Relaxed structures: La2SnSe5

Films of La2SnSe5 with (100) faces were cut to different thicknesses. Each has the bulk's composition, and bare surfaces. Indices refer to the conventional cell of the ordered crystal (Pbam). The in-plane lattice was held at the bulk's, and all atoms relaxed.

La2SnSe5 (Pbam), relaxed in PBEsol:
{"group": "Pbam", "cell": {"a": 8.072, "b": 11.693, "c": 4.201}, "sites": [["La", "4g", 0.0781, 0.3299, 0], ["Se", "2d", 0, 0.5, 0.5], ["Se", "4g", 0.2003, 0.0659, 0], ["Se", "4h", 0.1446, 0.7909, 0.5], ["Sn", "2b", 0, 0, 0.5]]}

The (100) surface of La2SnSe5 (Pbam), 4.0 Å film, relaxed in r2SCAN:
8
Lattice="11.8575 0 0 0 4.2096 0 0 0 16.2327" pbc="T T F"
Se 8.107 2.105 6.436
Se 4.753 0 6.665
La 9.533 0 7.855
Se 0 2.105 8.116
Sn 5.929 2.105 8.116
La 2.324 0 8.378
Se 7.105 0 9.567
Se 3.75 2.105 9.797

The (100) surface of La2SnSe5 (Pbam), 4.0 Å film, relaxed in PBEsol:
8
Lattice="11.6931 0 0 0 4.2011 0 0 0 16.2327" pbc="T T F"
Se 8.027 2.101 6.461
Se 4.692 0 6.66
La 9.41 0 7.886
Se 0 2.101 8.116
Sn 5.847 2.101 8.116
La 2.283 0 8.347
Se 7.002 0 9.573
Se 3.666 2.101 9.772

The (100) surface of La2SnSe5 (Pbam), 8.1 Å film, relaxed in r2SCAN:
16
Lattice="11.8575 0 0 0 4.2096 0 0 0 20.2686" pbc="T T F"
Se 4.871 0 6.559
Se 8.333 2.105 6.927
Se 0.075 2.105 7.342
La 2.095 0 7.889
Sn 5.955 2.105 7.984
La 9.821 0 8.47
Se 3.64 2.105 9.497
Se 6.711 0 9.71
Se 0.782 0 10.559
Se 9.569 2.105 10.772
La 3.892 0 11.799
Sn 0.026 2.105 12.284
La 8.024 0 12.38
Se 6.003 2.105 12.927
Se 2.404 2.105 13.342
Se 10.799 0 13.71

The (100) surface of La2SnSe5 (Pbam), 8.1 Å film, relaxed in PBEsol:
16
Lattice="11.6931 0 0 0 4.2011 0 0 0 20.2686" pbc="T T F"
Se 4.81 0 6.591
Se 8.281 2.101 7.001
Se 0.048 2.101 7.424
La 2.057 0 7.882
Sn 5.885 2.101 8.007
La 9.703 0 8.557
Se 3.55 2.101 9.478
Se 6.594 0 9.752
Se 0.747 0 10.517
Se 9.396 2.101 10.791
La 3.856 0 11.711
Sn 0.038 2.101 12.261
La 7.903 0 12.387
Se 5.894 2.101 12.845
Se 2.434 2.101 13.267
Se 10.657 0 13.677

The (100) surface of La2SnSe5 (Pbam), 12.1 Å film, relaxed in r2SCAN:
24
Lattice="11.8575 0 0 0 4.2096 0 0 0 24.3044" pbc="T T F"
Se 4.855 0 6.465
Se 8.398 2.105 6.852
Se 0.032 2.105 7.396
La 2.093 0 7.786
Sn 6 2.105 7.893
La 9.757 0 8.488
Se 3.561 2.105 9.38
Se 6.712 0 9.593
Se 0.832 0 10.575
Se 9.503 2.105 10.886
La 3.923 0 11.657
Sn 0 2.105 12.152
Se 5.929 2.105 12.152
La 7.934 0 12.647
Se 2.355 2.105 13.418
Se 11.026 0 13.73
Se 5.145 0 14.712
Se 8.297 2.105 14.924
La 2.1 0 15.816
Sn 5.857 2.105 16.412
La 9.764 0 16.519
Se 11.825 2.105 16.908
Se 3.46 2.105 17.453
Se 7.003 0 17.84

The (100) surface of La2SnSe5 (Pbam), 12.1 Å film, relaxed in PBEsol:
24
Lattice="11.6931 0 0 0 4.2011 0 0 0 24.3044" pbc="T T F"
Se 4.795 0 6.567
Se 8.342 2.101 7.011
Se 0.003 2.101 7.518
La 2.048 0 7.828
Sn 5.92 2.101 7.99
La 9.653 0 8.646
Se 3.463 2.101 9.42
Se 6.568 0 9.729
Se 0.777 0 10.556
Se 9.309 2.101 10.939
La 3.867 0 11.623
Sn 0 2.101 12.152
Se 5.847 2.101 12.152
La 7.827 0 12.681
Se 2.384 2.101 13.366
Se 10.916 0 13.749
Se 5.125 0 14.575
Se 8.23 2.101 14.885
La 2.04 0 15.658
Sn 5.773 2.101 16.315
La 9.645 0 16.477
Se 11.69 2.101 16.786
Se 3.351 2.101 17.294
Se 6.898 0 17.737
